Relaxed crystal structures

Y6Bi17VO36 (P1), relaxed in r2SCAN:
{"group": "P1", "cell": {"a": 10.365, "b": 10.126, "c": 11.405, "alpha": 90.61, "beta": 91.73, "gamma": 58.64}, "sites": [["Y", "1a", 0, 0, 0], ["Y", "1a", -0.0136, -0.0094, 0.5026], ["Y", "1a", 0.6829, 0.6784, 0.3389], ["Y", "1a", 0.6566, 0.6872, 0.8306], ["Y", "1a", 0.3265, 0.3388, 0.6782], ["Y", "1a", 0.3383, 0.3063, 0.1775], ["V", "1a", 0.7243, 0.8769, 0.5418], ["Bi", "1a", 0.3382, 0.0941, 0.4709], ["Bi", "1a", 0.4156, 0.6788, 0.5391], ["Bi", "1a", 0.6014, 0.2646, 0.4761], ["Bi", "1a", 0.8924, 0.388, 0.5507], ["Bi", "1a", 0.0978, 0.5945, 0.4565], ["Bi", "1a", 0.3366, 0.5543, 0.8969], ["Bi", "1a", 0.9315, 0.7899, 0.7851], ["Bi", "1a", 0.0991, 0.3294, 0.8998], ["Bi", "1a", 0.261, 0.9281, 0.7763], ["Bi", "1a", 0.5808, 0.0764, 0.9043], ["Bi", "1a", 0.7786, 0.2955, 0.8], ["Bi", "1a", 0.02, 0.2238, 0.2315], ["Bi", "1a", 0.65, 0.4545, 0.1198], ["Bi", "1a", 0.7412, 0.0394, 0.2292], ["Bi", "1a", 0.912, 0.6585, 0.1011], ["Bi", "1a", 0.2099, 0.7124, 0.2108], ["Bi", "1a", 0.4043, 0.925, 0.105], ["O", "1a", 0.3927, 0.4858, 0.5712], ["O", "1a", 0.6727, 0.5173, 0.4734], ["O", "1a", 0.1841, 0.3582, 0.5182], ["O", "1a", 0.8627, 0.6637, 0.4625], ["O", "1a", 0.5036, 0.1445, 0.5602], ["O", "1a", 0.5593, 0.8769, 0.4548], ["O", "1a", -0.0398, 0.1917, 0.3967], ["O", "1a", 0.9257, 0.851, 0.6094], ["O", "1a", 0.7588, 0.0136, 0.4309], ["O", "1a", 0.2026, 0.8823, 0.5969], ["O", "1a", 0.0912, 0.8277, 0.359], ["O", "1a", 0.8618, 0.2046, 0.6228], ["O", "1a", 0.0042, 0.1765, 0.882], ["O", "1a", 0.258, 0.2001, 0.7776], ["O", "1a", 0.8055, 0.0339, 0.8801], ["O", "1a", 0.4909, 0.3033, 0.832], ["O", "1a", 0.1496, 0.8274, 0.8654], ["O", "1a", 0.1767, 0.5338, 0.7932], ["O", "1a", 0.7112, 0.8266, 0.7049], ["O", "1a", 0.7116, 0.4915, 0.9577], ["O", "1a", 0.4663, 0.7029, 0.7155], ["O", "1a", 0.7779, 0.7663, 0.9511], ["O", "1a", 0.8222, 0.4687, 0.7351], ["O", "1a", 0.4394, 0.8408, 0.9298], ["O", "1a", 0.7422, 0.8137, 0.2137], ["O", "1a", 0.9971, 0.816, 0.109], ["O", "1a", 0.516, 0.6946, 0.1946], ["O", "1a", 0.1912, 0.9434, 0.1274], ["O", "1a", 0.8244, 0.4686, 0.2152], ["O", "1a", 0.8611, 0.1847, 0.134], ["O", "1a", 0.2701, 0.5037, 0.0514], ["O", "1a", 0.3221, 0.1408, 0.295], ["O", "1a", 0.2347, 0.2117, 0.0474], ["O", "1a", 0.5358, 0.2682, 0.2969], ["O", "1a", 0.563, 0.1405, 0.0831], ["O", "1a", 0.1551, 0.527, 0.2752]]}

Y6Bi17VO36 (P1), no spin, relaxed in r2SCAN:
{"group": "P1", "cell": {"a": 10.137, "b": 9.879, "c": 11.452, "alpha": 92.36, "beta": 93.1, "gamma": 61.35}, "sites": [["Y", "1a", 0, 0, 0], ["Y", "1a", -0.0245, -0.0035, 0.4957], ["Y", "1a", 0.6687, 0.7175, 0.35], ["Y", "1a", 0.6417, 0.6653, 0.8457], ["Y", "1a", 0.3607, 0.3148, 0.6878], ["Y", "1a", 0.3717, 0.318, 0.1746], ["V", "1a", 0.6942, 0.9044, 0.5797], ["Bi", "1a", 0.2891, 0.0856, 0.4482], ["Bi", "1a", 0.4079, 0.6607, 0.5599], ["Bi", "1a", 0.59, 0.2651, 0.4693], ["Bi", "1a", 0.8516, 0.4313, 0.5488], ["Bi", "1a", 0.0935, 0.5716, 0.4367], ["Bi", "1a", 0.3436, 0.5751, 0.9022], ["Bi", "1a", 0.9409, 0.7794, 0.7869], ["Bi", "1a", 0.0987, 0.3506, 0.8891], ["Bi", "1a", 0.2355, 0.9686, 0.7822], ["Bi", "1a", 0.5804, 0.0599, 0.9105], ["Bi", "1a", 0.7592, 0.2715, 0.7875], ["Bi", "1a", 0.0604, 0.2343, 0.2112], ["Bi", "1a", 0.6604, 0.4232, 0.1181], ["Bi", "1a", 0.7676, 0.0393, 0.2271], ["Bi", "1a", 0.9076, 0.6547, 0.1156], ["Bi", "1a", 0.2204, 0.7269, 0.2272], ["Bi", "1a", 0.418, 0.9243, 0.1161], ["O", "1a", 0.4677, 0.459, 0.647], ["O", "1a", 0.6308, 0.5644, 0.4787], ["O", "1a", 0.2493, 0.2998, 0.5204], ["O", "1a", 0.8229, 0.726, 0.5043], ["O", "1a", 0.5799, 0.1179, 0.6163], ["O", "1a", 0.5482, 0.9146, 0.4803], ["O", "1a", 0.0511, 0.1354, 0.3713], ["O", "1a", 0.88, 0.9182, 0.6349], ["O", "1a", 0.742, 0.033, 0.4191], ["O", "1a", 0.1616, 0.9771, 0.6108], ["O", "1a", 0.0619, 0.8034, 0.3692], ["O", "1a", 0.8016, 0.2455, 0.5456], ["O", "1a", -0.0016, 0.1565, 0.8583], ["O", "1a", 0.2651, 0.1839, 0.7806], ["O", "1a", 0.8099, 0.0022, 0.8862], ["O", "1a", 0.5168, 0.2801, 0.8551], ["O", "1a", 0.1326, 0.8096, 0.8658], ["O", "1a", 0.1929, 0.4941, 0.8168], ["O", "1a", 0.6819, 0.831, 0.7092], ["O", "1a", 0.7005, 0.4399, 0.9285], ["O", "1a", 0.4448, 0.7482, 0.7181], ["O", "1a", 0.7963, 0.7231, 0.9517], ["O", "1a", 0.7941, 0.4692, 0.7228], ["O", "1a", 0.4587, 0.7563, 0.979], ["O", "1a", 0.7293, 0.8299, 0.2094], ["O", "1a", 1.0072, 0.8103, 0.1098], ["O", "1a", 0.4503, 0.7878, 0.2597], ["O", "1a", 0.1758, 1.0062, 0.1203], ["O", "1a", 0.7786, 0.5215, 0.2098], ["O", "1a", 0.861, 0.2043, 0.1161], ["O", "1a", 0.3142, 0.5323, 0.0735], ["O", "1a", 0.3073, 0.1648, 0.2792], ["O", "1a", 0.2265, 0.2703, 0.0424], ["O", "1a", 0.5971, 0.2805, 0.2694], ["O", "1a", 0.581, 0.1278, 0.0854], ["O", "1a", 0.2752, 0.5104, 0.3079]]}

YBi3O6 (P1), no spin, relaxed in r2SCAN:
{"group": "P1", "cell": {"a": 10.229, "b": 10.335, "c": 11.326, "alpha": 90.26, "beta": 89.82, "gamma": 60.55}, "sites": [["Y", "1a", 0, 0, 0], ["Y", "1a", -0.0009, -0.0003, 0.5043], ["Y", "1a", 0.6705, 0.6703, 0.3311], ["Y", "1a", 0.6723, 0.6582, 0.8336], ["Y", "1a", 0.3274, 0.3475, 0.6728], ["Y", "1a", 0.3234, 0.3417, 0.1693], ["Bi", "1a", 0.7022, 0.8938, 0.5355], ["Bi", "1a", 0.2826, 0.1176, 0.4718], ["Bi", "1a", 0.4163, 0.6913, 0.5383], ["Bi", "1a", 0.594, 0.2876, 0.4623], ["Bi", "1a", 0.8881, 0.3926, 0.5442], ["Bi", "1a", 0.091, 0.6214, 0.4635], ["Bi", "1a", 0.3406, 0.5738, 0.8872], ["Bi", "1a", 0.9369, 0.786, 0.7882], ["Bi", "1a", 0.0924, 0.3389, 0.8876], ["Bi", "1a", 0.2812, 0.932, 0.7869], ["Bi", "1a", 0.5574, 0.099, 0.8862], ["Bi", "1a", 0.7891, 0.2713, 0.7975], ["Bi", "1a", 0.065, 0.2109, 0.2151], ["Bi", "1a", 0.6573, 0.4299, 0.116], ["Bi", "1a", 0.7133, 0.0704, 0.2094], ["Bi", "1a", 0.9072, 0.66, 0.1124], ["Bi", "1a", 0.2054, 0.7261, 0.2078], ["Bi", "1a", 0.4394, 0.8997, 0.1159], ["O", "1a", 0.3685, 0.506, 0.5665], ["O", "1a", 0.6459, 0.5288, 0.4739], ["O", "1a", 0.1519, 0.3203, 0.5752], ["O", "1a", 0.8533, 0.6942, 0.4246], ["O", "1a", 0.4786, 0.1796, 0.5363], ["O", "1a", 0.5338, 0.8472, 0.4627], ["O", "1a", 0.0617, 0.1476, 0.4039], ["O", "1a", 0.9619, 0.8292, 0.6], ["O", "1a", 0.7834, 0.0699, 0.3976], ["O", "1a", 0.2017, 0.9483, 0.6115], ["O", "1a", 0.1236, 0.7952, 0.3927], ["O", "1a", 0.8479, 0.2166, 0.6009], ["O", "1a", 0.0228, 0.1612, 0.8759], ["O", "1a", 0.3075, 0.1938, 0.8177], ["O", "1a", 0.8209, 0.0183, 0.8705], ["O", "1a", 0.5197, 0.2955, 0.8044], ["O", "1a", 0.1708, 0.8207, 0.8756], ["O", "1a", 0.1842, 0.527, 0.8062], ["O", "1a", 0.7293, 0.7988, 0.7137], ["O", "1a", 0.7197, 0.4548, 0.9441], ["O", "1a", 0.465, 0.7104, 0.7189], ["O", "1a", 0.8369, 0.6931, 0.9379], ["O", "1a", 0.8278, 0.4536, 0.724], ["O", "1a", 0.4773, 0.8006, 0.9506], ["O", "1a", 0.6933, 0.8107, 0.1804], ["O", "1a", 0.979, 0.8341, 0.1191], ["O", "1a", 0.4772, 0.7108, 0.2112], ["O", "1a", 0.1746, 0.9882, 0.1289], ["O", "1a", 0.8069, 0.4766, 0.2056], ["O", "1a", 0.8228, 0.1822, 0.1219], ["O", "1a", 0.287, 0.5392, 0.0585], ["O", "1a", 0.2687, 0.1997, 0.2894], ["O", "1a", 0.1612, 0.3028, 0.0637], ["O", "1a", 0.5322, 0.2866, 0.2787], ["O", "1a", 0.5241, 0.1812, 0.0588], ["O", "1a", 0.1708, 0.5469, 0.2788]]}
